Relaxed point defects in SnSi2O6 (C2/c)

Each is one defect in a periodic cell, named by the atoms that it adds and removes. Nearby atoms may have rearranged, and its site needn't be the most stable one. Unless it was free, the lattice is the bulk crystal's, which may come from another functional.

Si in place of one O atom (O47Si17Sn8, charge +2), loosely relaxed in r2SCAN:
72
Lattice="-9.7028 0 0.0069 -1.7918 8.9196 5.0463 1.7918 8.9196 -5.0463" pbc="T T T"
O -4.534 8.879 -4.653
O -7.075 8.283 -4.295
Si -1.603 8.285 -3.988
Sn 1.272 9.858 -3.986
O -6.846 10.993 -3.813
O 0.034 8.18 -3.678
Si -5.55 8.153 -3.608
O -5.133 6.624 -3.433
O -0.142 11.077 -3.384
O -2.205 9.037 -2.684
O -0.539 4.758 -2.369
O -0.537 13.453 -2.362
O -5.698 8.931 -2.201
O -3.047 14.066 -1.858
O -3.094 5.061 -1.794
O -7.685 6.375 -1.77
Sn 0.45 7.522 -1.713
O -2.782 11.336 -1.519
Si -7.313 4.883 -1.376
Si -7.279 14.144 -1.358
Sn -4.359 3.424 -1.304
Si -2.27 9.851 -1.307
Sn -4.329 12.529 -1.266
Si -1.495 14.132 -1.252
Si -1.559 5.204 -1.173
O -1.122 15.667 -1.065
O -5.846 2.165 -1.039
Si -6.299 9.796 -0.983
O -1.158 6.729 -0.871
O -5.782 11.283 -0.879
O -5.758 4.899 -0.787
O -5.74 14.051 -0.75
Si -8.661 9.755 -0.583
O -0.721 9.953 -0.573
O -8.258 4.243 -0.239
O -3.171 9.06 -0.221
O -8.243 13.46 -0.231
O -1.451 4.266 0.137
O -1.44 13.357 0.165
O -6.152 8.938 0.394
O -3.932 3.788 0.718
O -8.656 11.041 0.711
O -3.94 12.905 0.736
O -3.759 6.649 0.838
O -8.672 8.62 0.754
O -3.948 15.726 0.946
Si -3.299 8.155 1.112
Si -8.159 12.58 1.102
Si -8.194 3.626 1.249
Sn -5.282 5.411 1.168
Si -2.383 3.677 1.325
Si -2.401 12.787 1.332
Sn -5.356 14.393 1.268
O -6.872 6.591 1.356
Si -7.163 8.155 1.405
Sn -0.601 10.008 1.561
O -2.057 11.262 1.695
O -6.641 12.712 1.72
O -6.628 3.822 1.781
O -1.75 8.309 1.792
O -4.267 8.803 2.24
O -9.13 4.414 2.303
O -9.171 12.902 2.314
O -7.204 8.733 2.899
O -4.595 11.225 3.327
O -9.676 9.525 3.41
O -9.477 6.755 3.488
Si -4.247 9.689 3.575
Sn -1.346 7.868 3.791
Si -8.078 9.56 3.978
O -2.67 9.563 4.146
O -5.245 9.156 4.747

Si in place of one O atom (O47Si17Sn8, charge +4), loosely relaxed in r2SCAN:
72
Lattice="-9.7028 0 0.0069 -1.7918 8.9196 5.0463 1.7918 8.9196 -5.0463" pbc="T T T"
O -4.553 8.887 -4.786
O -7.075 8.247 -4.306
Si -5.526 8.105 -3.763
Si -1.562 8.124 -3.807
Sn -8.344 9.88 -3.783
O -0.176 11.072 -3.49
O 0 8.285 -3.223
O -2.515 8.747 -2.659
O -0.568 4.45 -2.359
O -5.426 8.618 -2.257
O -0.528 13.479 -2.332
O -7.839 9.553 -1.804
O -3.061 13.972 -1.779
O -3.049 5.102 -1.718
O -2.785 11.201 -1.633
O -7.743 6.754 -1.454
Si -7.29 5.249 -1.383
Sn -9.173 8.076 -1.261
Si -2.464 9.665 -1.336
Sn -4.361 12.367 -1.349
Sn -4.476 3.529 -1.181
Si -1.493 5.067 -1.24
Si -6.262 9.573 -1.211
O -5.806 11.091 -1.157
Si -1.499 14.108 -1.177
O -1.146 15.644 -0.945
O -5.75 5.121 -0.728
O -0.904 9.461 -0.723
O -5.696 14.01 -0.699
O -6.309 2.395 -0.639
O -0.73 6.431 -0.623
Si -7.208 14.63 -0.528
O -8.181 4.361 -0.304
O -3.43 9.081 -0.177
O -8.195 13.416 -0.181
O -1.414 13.243 0.181
O -1.4 4.401 0.289
O -6.31 8.905 0.251
Si -7.457 3.124 0.495
O -3.918 12.644 0.697
O -3.956 3.884 0.758
O -8.803 8.294 0.801
O -3.774 6.695 0.936
O -8.495 2.057 0.984
Si -9.896 5.752 0.962
O -6.889 15.413 1.017
O -8.625 11.071 1.055
O -3.698 15.479 1.129
Si -3.408 8.236 1.192
Si -8.203 12.588 1.206
Sn -5.322 5.563 1.316
Sn -0.463 9.861 1.274
Si -2.356 12.543 1.278
Sn -5.13 14.176 1.289
Si -2.466 3.642 1.411
Si -7.224 8.292 1.423
O -1.988 11.032 1.573
O -6.562 3.834 1.67
O -6.827 6.766 1.712
O -1.813 8.249 1.756
O -6.64 12.732 1.863
O -9.115 13.377 2.28
O -4.327 8.883 2.354
O -7.255 9.235 2.775
O -9.803 9.553 3.313
O -9.573 6.807 3.541
O -4.806 11.184 3.627
Sn -1.483 7.984 3.779
Si -4.34 9.648 3.77
Si -8.288 9.68 3.924
O -2.758 9.568 4.333
O -5.242 8.901 4.884

Si in place of one O atom (O47Si17Sn8, charge +6), loosely relaxed in r2SCAN:
72
Lattice="-9.7028 0 0.0069 -1.7918 8.9196 5.0463 1.7918 8.9196 -5.0463" pbc="T T T"
O -4.571 8.951 -4.794
O -7.124 8.245 -4.393
Si -5.563 8.021 -3.931
Si -1.575 8.182 -3.773
Sn -8.349 9.933 -3.618
O -0.018 8.324 -3.152
O -0.129 11.186 -3.222
O -2.51 8.759 -2.588
O -5.465 8.275 -2.352
O -0.507 4.578 -2.279
O -3.044 13.964 -1.776
O -2.964 5.136 -1.696
O -7.771 9.442 -1.732
O -2.638 11.238 -1.559
Si -7.359 5.196 -1.37
O -7.808 6.701 -1.353
Si -6.152 9.32 -1.257
Si -2.4 9.684 -1.28
O -5.555 10.784 -1.274
Sn -4.312 12.257 -1.343
Sn -4.459 3.646 -1.202
Sn -9.194 8.013 -1.165
Si -1.429 5.154 -1.109
Si -1.556 14.243 -1.111
Si -7.189 14.419 -0.951
O -5.673 13.801 -0.847
O -1.161 15.752 -0.814
O -6.318 2.396 -0.703
O -5.801 5.112 -0.716
O -0.843 9.493 -0.665
O -8.199 4.248 -0.344
O -0.84 6.529 -0.285
O -8.241 13.378 -0.339
O -3.309 9.076 -0.08
O -1.383 13.297 0.179
O -6.166 8.718 0.255
Si -7.467 3.064 0.479
O -1.433 4.548 0.508
O -6.934 15.44 0.452
O -3.855 12.673 0.734
O -3.988 3.843 0.792
O -8.745 8.413 0.829
O -3.947 6.637 0.862
O -8.467 1.969 0.998
O -3.731 15.549 1.043
O -8.374 11.183 1.114
Si -3.479 8.116 1.171
Sn -9.941 10.083 1.2
Si -8.157 12.755 1.155
Sn -5.117 14.217 1.191
Sn -5.475 5.505 1.34
Si -7.183 8.278 1.437
Si -2.297 12.626 1.351
Si -2.539 3.664 1.488
Si -1.137 6.068 1.492
O -6.569 3.757 1.679
O -1.835 11.111 1.656
O -1.832 7.64 1.787
O -6.619 12.971 1.83
O -6.884 6.76 1.86
O -9.125 13.496 2.198
O -4.055 8.858 2.478
O -2.322 4.948 2.58
O -9.652 6.088 2.683
O -7.187 9.257 2.767
O -9.777 9.415 3.203
O -4.877 11.231 3.518
Sn -1.694 8.254 3.816
Si -4.375 9.748 3.809
Si -8.246 9.698 3.894
O -2.808 9.803 4.455
O -5.243 9.008 4.938

Si in place of one O atom (O47Si17Sn8, charge -2), loosely relaxed in r2SCAN:
72
Lattice="-9.7028 0 0.0069 -1.7918 8.9196 5.0463 1.7918 8.9196 -5.0463" pbc="T T T"
O -4.52 8.876 -4.785
O -6.986 8.228 -4.332
Si -1.613 8.181 -3.89
Sn -8.32 9.989 -3.823
Si -5.472 8.154 -3.682
O -5.043 6.621 -3.502
O -0.062 8.163 -3.446
O -2.525 8.794 -2.682
O -0.53 4.573 -2.323
O -5.423 8.939 -2.276
O -0.552 13.306 -2.342
O -3.03 5.122 -1.796
O -3.022 13.965 -1.789
O -7.641 6.817 -1.6
O -2.869 11.164 -1.624
Sn -9.189 8.091 -1.389
Si -8.33 10.456 -1.414
Sn -4.398 3.504 -1.256
Si -7.284 5.311 -1.332
Si -2.567 9.626 -1.292
Sn -4.338 12.419 -1.262
Si -7.32 14.051 -1.332
Si -1.462 5.309 -1.217
Si -1.455 14.041 -1.216
O -0.994 6.811 -1.055
Si -6.268 9.663 -1.051
O -1.036 15.558 -1.024
O -5.922 2.286 -0.938
O -5.732 5.116 -0.749
O -5.764 13.935 -0.741
O -1.135 9.501 -0.558
O -5.533 11.048 -0.64
O -3.553 8.974 -0.173
O -8.238 13.376 -0.169
O -8.222 4.739 -0.147
O -1.466 4.567 0.213
O -1.42 13.242 0.186
O -6.263 8.708 0.297
O -8.56 2.287 0.624
O -3.985 3.937 0.707
O -3.9 12.815 0.753
O -3.891 15.605 0.838
O -8.848 8.249 0.906
O -3.793 6.654 1.028
O -2.13 2.195 1.067
Si -8.173 3.736 1.118
Si -2.415 3.732 1.228
Si -3.418 8.195 1.235
Sn -5.332 5.46 1.265
Sn -0.465 9.832 1.301
O -8.637 11.102 1.259
Si -8.22 12.634 1.265
Sn -5.305 14.337 1.254
Si -7.289 8.142 1.417
Si -2.363 12.632 1.363
O -1.954 11.121 1.646
O -6.862 6.612 1.692
O -6.63 3.841 1.772
O -1.859 8.299 1.827
O -6.649 12.781 1.812
O -9.111 4.279 2.34
O -9.151 13.378 2.349
O -4.339 8.842 2.384
O -7.2 8.983 2.799
O -9.709 9.495 3.32
O -4.681 11.217 3.407
O -9.572 6.636 3.478
Sn -1.352 7.921 3.807
Si -4.276 9.701 3.757
Si -8.152 9.676 3.906
O -2.709 9.499 4.287
O -5.292 9.065 4.841

Si in place of one O atom (O47Si17Sn8, charge -4), loosely relaxed in r2SCAN:
72
Lattice="-9.7028 0 0.0069 -1.7918 8.9196 5.0463 1.7918 8.9196 -5.0463" pbc="T T T"
O -4.503 8.894 -4.826
O -6.978 8.36 -4.25
Si -1.499 8.272 -3.847
O -0.408 11.055 -3.824
Sn -8.196 10.258 -3.693
Si -5.44 8.265 -3.647
O -4.943 6.792 -3.316
O 0.039 8.411 -3.275
O -2.47 8.957 -2.733
Si -7.771 12.64 -2.706
O -0.543 4.541 -2.36
O -5.428 9.143 -2.274
O -0.725 13.538 -2.306
O -7.696 6.735 -1.85
O -3.044 5.17 -1.817
O -3.152 14.202 -1.748
O -7.865 9.425 -1.511
Si -7.243 5.278 -1.404
O -2.772 11.226 -1.362
Si -1.481 5.277 -1.281
Sn -9.186 7.939 -1.334
Si -2.405 9.702 -1.3
Sn -4.694 12.139 -1.293
O -5.763 2.174 -1.196
Sn -4.352 3.566 -1.197
Si -1.637 14.234 -1.183
O -1.065 6.807 -1.101
Si -7.445 14.17 -1.107
Si -6.331 9.442 -0.926
O -1.144 15.742 -0.914
O -5.684 5.215 -0.842
O -0.847 9.507 -0.726
O -5.917 14.336 -0.587
O -8.276 4.792 -0.286
O -3.347 8.924 -0.221
O -5.866 10.754 -0.2
O -8.401 2.112 0.136
O -1.474 4.555 0.116
O -8.376 13.666 0.133
O -6.281 8.274 0.21
O -1.513 13.401 0.2
O -3.822 3.97 0.713
Si -8 3.55 0.761
O -8.838 8.156 0.76
O -4.002 12.812 0.808
O -8.613 11.087 0.943
O -3.882 6.707 1.038
O -3.731 15.661 1.043
O -6.409 3.632 1.111
Si -3.389 8.199 1.219
Sn -5.304 5.318 1.316
Sn -10.139 9.852 1.252
Si -8.189 12.587 1.309
Si -2.444 12.65 1.282
Sn -5.272 14.426 1.261
Si -2.148 3.763 1.387
Si -7.323 7.872 1.394
O -1.93 11.141 1.512
O -6.988 6.349 1.68
O -1.828 8.324 1.81
O -6.638 12.8 1.846
O -4.274 8.972 2.327
O -9.164 13.106 2.471
O -7.22 8.765 2.733
O -9.639 9.459 3.192
O -9.733 6.708 3.46
O -4.632 11.269 3.465
Si -4.216 9.757 3.749
Si -8.101 9.609 3.817
Sn -1.412 8.042 3.875
O -2.675 9.606 4.321
O -5.193 9.007 4.806

Si in place of one O atom (O47Si17Sn8, charge +3, atomic moments summing to 0.8 μB), loosely relaxed in r2SCAN:
72
Lattice="-9.7028 0 0.0069 -1.7918 8.9196 5.0463 1.7918 8.9196 -5.0463" pbc="T T T"
O -4.557 8.863 -4.782
O -7.071 8.261 -4.298
Si -5.532 8.097 -3.75
Si -1.582 8.169 -3.842
Sn 1.319 9.849 -3.75
O -0.22 11.042 -3.444
O -0.028 8.262 -3.209
O -2.536 8.765 -2.677
O -0.555 4.459 -2.389
O -0.498 13.468 -2.329
O -5.437 8.627 -2.248
O -7.86 9.52 -1.771
O -3.054 13.96 -1.8
O -3.022 5.141 -1.725
O -2.808 11.202 -1.624
O -7.737 6.756 -1.502
Si -7.261 5.259 -1.378
Sn -4.383 12.383 -1.354
Si -2.482 9.665 -1.339
Sn -4.412 3.369 -1.225
Si -1.482 5.028 -1.238
Sn -9.198 8.029 -1.232
Si -6.281 9.571 -1.192
O -5.818 11.089 -1.161
Si -1.493 14.093 -1.199
O -1.15 15.629 -0.951
O -5.773 5.135 -0.699
O -0.925 9.432 -0.728
O -5.705 14.013 -0.715
O -6.597 2.354 -0.564
O -0.64 6.336 -0.59
Si -7.212 14.627 -0.534
O -8.258 4.446 -0.257
O -3.451 9.076 -0.187
O -8.247 13.455 -0.188
O -1.41 13.241 0.167
O -1.336 4.311 0.273
O -6.301 8.927 0.281
Si -7.555 3.131 0.545
O -3.912 12.665 0.679
O -3.922 3.92 0.766
O -8.785 8.313 0.804
Si -9.67 5.48 0.895
O -3.78 6.714 0.956
O -8.634 11.089 1.025
O -6.903 15.414 1.022
O -3.751 15.542 1.013
O -8.691 2.218 1.114
Si -3.412 8.249 1.196
Si -8.182 12.601 1.192
Sn -5.308 5.544 1.278
Sn -0.458 9.854 1.265
Si -2.356 12.542 1.259
Sn -5.13 14.196 1.294
Si -2.455 3.63 1.414
Si -7.22 8.307 1.453
O -1.986 11.03 1.54
O -6.61 3.845 1.681
O -6.791 6.788 1.73
O -6.6 12.776 1.733
O -1.829 8.276 1.752
O -9.096 13.333 2.317
O -4.319 8.914 2.361
O -7.295 9.264 2.8
O -9.838 9.507 3.293
O -9.551 6.814 3.536
O -4.453 11.29 3.617
Sn -1.473 7.946 3.76
Si -4.24 9.706 3.762
Si -8.352 9.69 3.951
O -2.696 9.519 4.359
O -5.204 9.027 4.886

Si in place of one O atom (O47Si17Sn8, charge +1, atomic moments summing to 0.7 μB), loosely relaxed in r2SCAN:
72
Lattice="-9.7028 0 0.0069 -1.7918 8.9196 5.0463 1.7918 8.9196 -5.0463" pbc="T T T"
O -4.538 8.872 -4.617
O -7.054 8.249 -4.246
Si -1.618 8.234 -3.961
Sn 1.296 9.92 -3.73
Si -5.546 8.12 -3.576
O -0.014 8.064 -3.639
O -0.322 11.083 -3.54
O -5.112 6.593 -3.419
O -2.26 8.953 -2.65
O -0.547 4.714 -2.396
O -0.538 13.466 -2.383
O -5.671 8.884 -2.153
O -7.661 6.344 -1.987
O -3.047 14.061 -1.868
O -3.094 5.048 -1.827
Sn 0.484 7.48 -1.741
O -2.781 11.309 -1.559
Si -7.295 4.902 -1.443
Si -7.304 14.157 -1.379
Sn -4.369 3.433 -1.306
Si -2.271 9.824 -1.305
Sn -4.332 12.504 -1.309
Si -1.492 14.143 -1.267
Si -1.56 5.193 -1.209
O -1.116 15.672 -1.071
O -5.843 2.181 -0.971
O -1.158 6.718 -0.933
Si -6.282 9.747 -0.931
O -5.773 11.249 -0.909
O -5.756 4.939 -0.826
O -5.757 14.027 -0.78
Si -8.626 9.667 -0.675
O -0.71 9.893 -0.606
O -8.261 4.419 -0.252
O -3.171 9.103 -0.166
O -8.244 13.469 -0.232
O -1.46 4.312 0.131
O -1.438 13.346 0.141
O -6.083 8.946 0.483
O -8.655 11.032 0.625
O -3.967 3.888 0.691
O -3.934 12.861 0.703
O -8.66 8.646 0.81
O -3.794 6.721 0.872
O -3.995 15.693 0.88
O -8.584 2.145 1.027
Si -8.156 12.54 1.067
Si -8.194 3.682 1.188
Sn -5.299 5.458 1.153
Si -3.301 8.211 1.179
Sn -5.363 14.35 1.235
Si -2.424 3.71 1.289
Si -2.391 12.747 1.3
O -6.892 6.621 1.379
Si -7.157 8.193 1.455
Sn -0.545 9.971 1.536
O -6.632 3.874 1.748
O -2.007 11.233 1.657
O -6.637 12.669 1.697
O -1.743 8.324 1.838
O -9.141 4.405 2.289
O -4.217 8.86 2.34
O -9.145 12.822 2.314
O -7.196 8.758 2.951
O -9.663 9.549 3.423
O -4.581 11.242 3.408
O -9.528 6.761 3.486
Si -4.205 9.715 3.705
Sn -11.068 7.936 3.88
Si -8.087 9.577 4.028
O -2.663 9.573 4.322
O -5.262 9.144 4.8

Si in place of one O atom (O47Si17Sn8, charge +5, atomic moments summing to 0.6 μB), loosely relaxed in r2SCAN:
72
Lattice="-9.7028 0 0.0069 -1.7918 8.9196 5.0463 1.7918 8.9196 -5.0463" pbc="T T T"
O -4.582 8.887 -4.81
O -7.106 8.238 -4.293
Si -1.589 8.188 -3.88
Si -5.546 8.099 -3.786
Sn -8.368 9.973 -3.746
O -0.009 8.291 -3.314
O -0.23 11.057 -3.347
O -2.47 8.824 -2.682
O -0.534 13.525 -2.356
O -0.53 4.656 -2.338
O -5.441 8.533 -2.255
O -7.862 9.492 -1.791
O -3.066 13.939 -1.752
O -2.998 5.154 -1.707
O -2.75 11.21 -1.497
Si -7.322 5.184 -1.365
O -7.777 6.7 -1.419
Sn 0.484 7.99 -1.395
Si -2.415 9.671 -1.322
Sn -4.368 12.327 -1.298
Sn -4.41 3.592 -1.192
Si -6.279 9.491 -1.204
Si -1.501 14.098 -1.18
Si -1.442 5.105 -1.093
O -5.766 10.986 -1.097
O -1.164 15.656 -0.961
O -5.699 13.969 -0.75
O -6.29 2.376 -0.673
O -5.763 5.105 -0.725
O -0.841 9.453 -0.677
Si -7.203 14.593 -0.66
O -0.826 6.579 -0.461
O -8.17 4.275 -0.31
O -3.334 8.981 -0.178
O -8.218 13.431 -0.241
O -1.439 4.196 0.22
O -6.412 8.787 0.247
O -1.389 13.27 0.203
Si -7.446 3.078 0.496
O -3.899 12.701 0.742
O -3.975 3.819 0.778
O -6.93 15.436 0.844
O -3.805 6.593 0.924
O -8.915 8.052 0.943
O -8.426 1.953 1
O -8.502 11.081 1.022
O -3.776 15.57 1.006
Si -3.388 8.099 1.144
Si -8.166 12.642 1.178
Sn -5.335 5.437 1.334
Si -10.086 6.784 1.322
Sn -10.13 10.057 1.256
Si -2.343 12.66 1.349
Sn -5.129 14.225 1.292
Si -2.436 3.653 1.396
Si -7.215 8.167 1.476
O -6.559 3.747 1.704
O -1.67 7.966 1.699
O -1.977 11.123 1.679
O -6.824 6.662 1.785
O -6.624 12.82 1.842
O -9.117 13.365 2.257
O -4.129 8.84 2.352
O -7.276 9.172 2.757
O -9.807 9.508 3.248
O -9.657 6.702 3.261
O -4.838 11.183 3.448
Si -4.319 9.698 3.713
Sn -1.554 8.05 3.874
Si -8.28 9.69 3.907
O -2.751 9.654 4.342
O -5.247 8.981 4.82

Si in place of one O atom (O47Si17Sn8, charge +7, atomic moments summing to 0.9 μB), loosely relaxed in r2SCAN:
72
Lattice="-9.7028 0 0.0069 -1.7918 8.9196 5.0463 1.7918 8.9196 -5.0463" pbc="T T T"
O -4.566 8.939 -4.796
O -7.123 8.248 -4.387
Si -5.563 8.01 -3.943
Si -1.575 8.193 -3.788
Sn -8.363 9.932 -3.631
O -0.027 8.326 -3.153
O -0.133 11.184 -3.218
O -2.525 8.791 -2.616
O -5.444 8.278 -2.36
O -0.506 4.581 -2.283
O -3.035 13.979 -1.778
O -2.969 5.138 -1.694
O -7.78 9.429 -1.742
O -2.67 11.226 -1.561
Si -7.367 5.187 -1.362
O -7.793 6.704 -1.346
Si -6.183 9.275 -1.288
Si -2.401 9.669 -1.275
Sn -4.3 12.313 -1.326
Sn -4.455 3.635 -1.205
Sn -9.21 7.994 -1.169
O -5.562 10.765 -1.232
Si -1.431 5.151 -1.113
Si -1.542 14.248 -1.112
Si -7.203 14.413 -0.944
O -5.679 13.809 -0.847
O -1.158 15.759 -0.814
O -6.321 2.396 -0.683
O -5.803 5.098 -0.713
O -0.852 9.488 -0.666
O -8.203 4.242 -0.323
O -0.842 6.53 -0.29
O -8.247 13.365 -0.336
O -3.328 9.065 -0.094
O -1.387 13.285 0.168
O -6.156 8.759 0.261
Si -7.462 3.064 0.499
O -1.425 4.548 0.504
O -6.942 15.425 0.464
O -3.864 12.683 0.73
O -3.983 3.838 0.794
O -8.744 8.424 0.822
O -3.929 6.635 0.851
O -8.443 1.967 1.074
O -8.369 11.171 1.12
O -3.75 15.562 1.054
Si -3.464 8.112 1.174
Sn -9.95 10.09 1.202
Si -8.165 12.747 1.162
Sn -5.133 14.226 1.212
Sn -5.434 5.483 1.323
Si -7.201 8.306 1.446
Si -2.3 12.628 1.352
Si -2.526 3.666 1.481
Si -1.135 6.07 1.491
O -1.857 11.104 1.639
O -6.562 3.755 1.703
O -6.847 6.78 1.786
O -1.825 7.648 1.783
O -6.625 12.963 1.831
O -9.137 13.48 2.208
O -4.067 8.86 2.462
O -2.315 4.953 2.574
O -9.652 6.103 2.692
O -7.182 9.258 2.779
O -9.775 9.423 3.206
O -4.858 11.239 3.516
Sn -1.678 8.245 3.815
Si -4.36 9.752 3.795
Si -8.25 9.704 3.903
O -2.795 9.8 4.442
O -5.239 9.01 4.921

Si in place of one O atom (O47Si17Sn8, charge -1, atomic moments summing to 0.6 μB), loosely relaxed in r2SCAN:
72
Lattice="-9.7028 0 0.0069 -1.7918 8.9196 5.0463 1.7918 8.9196 -5.0463" pbc="T T T"
O -4.542 8.901 -4.759
O -7.018 8.275 -4.31
Si -1.611 8.214 -3.891
Sn 1.321 10.003 -3.863
Si -5.499 8.173 -3.663
O -5.063 6.641 -3.492
O -0.054 8.225 -3.426
O -2.509 8.863 -2.697
O -0.528 4.588 -2.303
O -0.559 13.338 -2.327
O -5.473 8.954 -2.247
O -3.056 5.118 -1.798
O -3.031 14.001 -1.79
O -7.696 6.699 -1.693
O -2.839 11.221 -1.607
Si -7.311 5.207 -1.358
Sn -9.201 7.967 -1.369
Si -8.21 10.274 -1.416
Sn -4.408 3.507 -1.27
Si -2.503 9.688 -1.307
Si -7.319 14.085 -1.337
Si -1.495 5.296 -1.211
Sn -4.325 12.452 -1.241
Si -1.468 14.082 -1.208
O -5.928 2.281 -0.988
O -1.065 6.816 -1.037
O -1.055 15.604 -1.031
Si -6.137 9.657 -0.927
O -5.757 5.087 -0.762
O -5.768 13.946 -0.734
O -1.029 9.601 -0.62
O -5.44 11.037 -0.526
O -3.47 8.991 -0.194
O -8.25 13.405 -0.189
O -8.238 4.675 -0.148
O -1.484 4.555 0.217
O -1.415 13.296 0.199
O -6.228 8.636 0.343
O -8.576 2.25 0.702
O -4.002 3.936 0.707
O -3.891 12.857 0.764
O -8.847 8.233 0.901
O -3.886 15.632 0.881
O -3.814 6.666 0.998
O -8.627 11.064 0.954
Si -8.182 3.717 1.149
O -2.149 2.211 1.156
Si -2.44 3.756 1.25
Si -3.405 8.195 1.212
Si -8.211 12.601 1.208
Sn -5.342 5.453 1.255
Sn -0.475 9.829 1.305
Sn -5.315 14.363 1.257
Si -7.303 8.094 1.446
Si -2.353 12.663 1.368
O -1.931 11.148 1.632
O -6.904 6.558 1.699
O -6.639 3.82 1.796
O -1.846 8.301 1.814
O -6.657 12.768 1.785
O -4.328 8.867 2.346
O -9.128 4.285 2.352
O -9.165 13.198 2.361
O -7.21 8.95 2.814
O -9.707 9.522 3.311
O -4.677 11.233 3.421
O -9.556 6.678 3.489
Si -4.283 9.708 3.723
Sn -1.354 7.941 3.812
Si -8.151 9.667 3.917
O -2.716 9.526 4.27
O -5.28 9.068 4.823

Si in place of one O atom (O47Si17Sn8, charge -3, atomic moments summing to 0.7 μB), loosely relaxed in r2SCAN:
72
Lattice="-9.7028 0 0.0069 -1.7918 8.9196 5.0463 1.7918 8.9196 -5.0463" pbc="T T T"
O -4.508 8.857 -4.868
O -6.973 8.25 -4.302
Si -1.504 8.269 -3.844
Si -5.452 8.251 -3.68
Sn -8.202 10.253 -3.69
O -0.428 11.107 -3.655
O -4.917 6.812 -3.246
O 0.015 8.396 -3.246
O -2.504 8.958 -2.76
O -0.567 4.487 -2.349
O -5.456 9.157 -2.322
Si -7.183 12.389 -2.294
O -0.58 13.443 -2.339
O -3.012 5.118 -1.771
O -7.76 6.737 -1.768
O -3.095 14.013 -1.816
O -7.852 9.449 -1.454
Si -7.292 5.276 -1.386
O -2.97 11.206 -1.434
Sn -4.409 3.565 -1.296
Sn -9.226 7.981 -1.311
Si -2.488 9.697 -1.328
O -5.832 2.228 -1.151
Si -1.444 5.204 -1.199
Sn -4.748 12.171 -1.241
Si -1.573 14.156 -1.242
Si -7.388 14.3 -1.134
O -1.023 6.728 -0.996
O -1.131 15.681 -1.029
Si -6.296 9.414 -0.93
O -5.725 5.206 -0.839
O -0.921 9.557 -0.752
O -5.86 14.461 -0.571
O -3.388 8.874 -0.259
O -8.246 4.705 -0.23
O -5.666 10.66 -0.182
O -8.373 13.837 0.102
O -8.244 2.049 0.219
O -1.398 4.426 0.22
O -6.283 8.242 0.208
O -1.492 13.363 0.171
O -3.912 4.009 0.625
O -4.014 12.841 0.734
Si -7.885 3.493 0.81
O -8.86 8.225 0.761
O -8.675 11.201 0.856
O -3.845 6.68 1.063
O -3.688 15.644 1.063
Si -3.395 8.201 1.204
Sn -0.45 9.904 1.219
Si -8.245 12.698 1.236
O -6.322 3.648 1.277
Si -2.438 3.748 1.285
Sn -5.359 5.412 1.281
Si -2.456 12.653 1.26
Sn -5.258 14.479 1.297
Si -7.348 7.933 1.401
O -2 11.127 1.457
O -7.02 6.41 1.745
O -1.843 8.355 1.78
O -6.67 12.842 1.777
O -4.318 8.961 2.293
O -9.198 13.167 2.435
O -7.234 8.882 2.699
O -9.675 9.521 3.166
O -9.704 6.778 3.338
O -4.668 11.26 3.496
Si -4.239 9.735 3.716
Sn -1.426 8.048 3.836
Si -8.151 9.651 3.818
O -2.694 9.608 4.269
O -5.187 9 4.809

Sn in place of one O atom (O47Si16Sn9, charge +2), loosely relaxed in r2SCAN:
72
Lattice="-9.7028 0 0.0069 -1.7918 8.9196 5.0463 1.7918 8.9196 -5.0463" pbc="T T T"
O -4.527 8.811 -4.767
O -7.024 8.222 -4.253
Si -1.522 8.182 -3.829
Si -5.498 8.097 -3.667
O -5.06 6.567 -3.453
Sn -8.214 10.159 -3.493
O -0.323 11.072 -3.352
O 0.03 8.351 -3.261
O -2.502 8.839 -2.71
O -0.579 13.547 -2.386
O -0.568 4.491 -2.309
O -5.449 8.917 -2.269
O -3.062 5.05 -1.753
O -3.073 14.002 -1.765
O -7.624 6.822 -1.643
O -2.873 11.222 -1.557
O -7.919 9.517 -1.506
Si -7.192 5.323 -1.4
Sn -4.386 3.415 -1.29
Sn 0.451 7.931 -1.334
Si -2.461 9.685 -1.348
Si -1.524 5.204 -1.169
Sn -4.442 12.363 -1.236
Si -1.507 14.132 -1.189
Si -7.364 14.162 -1.174
Si -6.319 9.551 -1.065
O -5.895 2.164 -1.013
Sn -9.195 2.565 -1.018
O -1.035 6.691 -0.92
O -5.895 11.088 -0.865
O -1.16 15.661 -0.942
O -5.703 5.066 -0.721
O -0.906 9.521 -0.745
O -5.779 13.964 -0.685
O -8.232 4.799 -0.187
O -3.393 9.07 -0.164
O -8.297 13.331 -0.171
O -1.42 4.261 0.166
O -1.433 13.269 0.174
O -6.265 8.637 0.295
O -3.928 3.795 0.705
O -3.948 12.747 0.749
O -8.853 8.17 0.755
O -3.742 6.678 0.89
O -8.609 11.005 1.092
O -3.718 15.547 1.052
Si -3.359 8.208 1.195
Sn -0.445 9.775 1.212
Si -8.196 12.54 1.238
Sn -5.098 5.361 1.264
Si -2.395 12.642 1.292
Sn -5.271 14.364 1.3
Si -2.395 3.666 1.36
Si -7.904 4.921 1.378
Si -7.328 8.064 1.351
O -7.046 6.399 1.508
O -1.873 11.147 1.666
O -6.641 3.966 1.795
O -1.81 8.302 1.824
O -6.639 12.725 1.793
O -9.129 4.63 2.342
O -4.358 8.787 2.321
O -9.134 13.247 2.387
O -7.233 8.737 2.792
O -9.692 9.51 3.301
O -4.627 11.16 3.485
O -9.543 6.766 3.668
Si -4.265 9.61 3.708
Sn -1.416 7.93 3.898
Si -8.101 9.542 3.902
O -2.678 9.57 4.186
O -5.194 8.953 4.847
